Relaxed structures: Ca2CoCuN2

In Ca2CoCuN2, every Ca atom was replaced by Mg or Ba. Each began in the structure of Ca2CoCuN2, and the atoms and the lattice relaxed within its symmetry.

Ca2CoCuN2 (Pmmm), spin-polarized, relaxed in PBEsol (VASP):
{"group": "Pmmm", "cell": {"a": 3.477, "b": 3.673, "c": 6.872}, "sites": [["Ca", "2q", 0, 0, 0.2497], ["Co", "1h", 0.5, 0.5, 0.5], ["Cu", "1f", 0.5, 0.5, 0], ["N", "1b", 0.5, 0, 0], ["N", "1g", 0, 0.5, 0.5]]}

Mg2CoCuN2 (Pmmm), spin-polarized, unstable to distortion according to a learned potential, relaxed in PBEsol (VASP):
{"group": "Pmmm", "cell": {"a": 3.4, "b": 3.619, "c": 5.866}, "sites": [["Co", "1h", 0.5, 0.5, 0.5], ["Cu", "1f", 0.5, 0.5, 0], ["Mg", "2q", 0, 0, 0.2476], ["N", "1b", 0.5, 0, 0], ["N", "1g", 0, 0.5, 0.5]]}

Ba2CoCuN2 (Pmmm), held on the lattice of Ca2CoCuN2, relaxed in r2SCAN (VASP):
{"group": "Pmmm", "cell": {"a": 3.545, "b": 3.704, "c": 6.908}, "sites": [["Ba", "2q", 0, 0, 0.2545], ["Co", "1h", 0.5, 0.5, 0.5], ["Cu", "1f", 0.5, 0.5, 0], ["N", "1b", 0.5, 0, 0], ["N", "1g", 0, 0.5, 0.5]]}

Ba2CoCuN2 (Pmmm), held on the lattice of Ca2CoCuN2, relaxed in PBEsol (VASP):
{"group": "Pmmm", "cell": {"a": 3.477, "b": 3.672, "c": 6.873}, "sites": [["Ba", "2q", 0, 0, 0.256], ["Co", "1h", 0.5, 0.5, 0.5], ["Cu", "1f", 0.5, 0.5, 0], ["N", "1b", 0.5, 0, 0], ["N", "1g", 0, 0.5, 0.5]]}
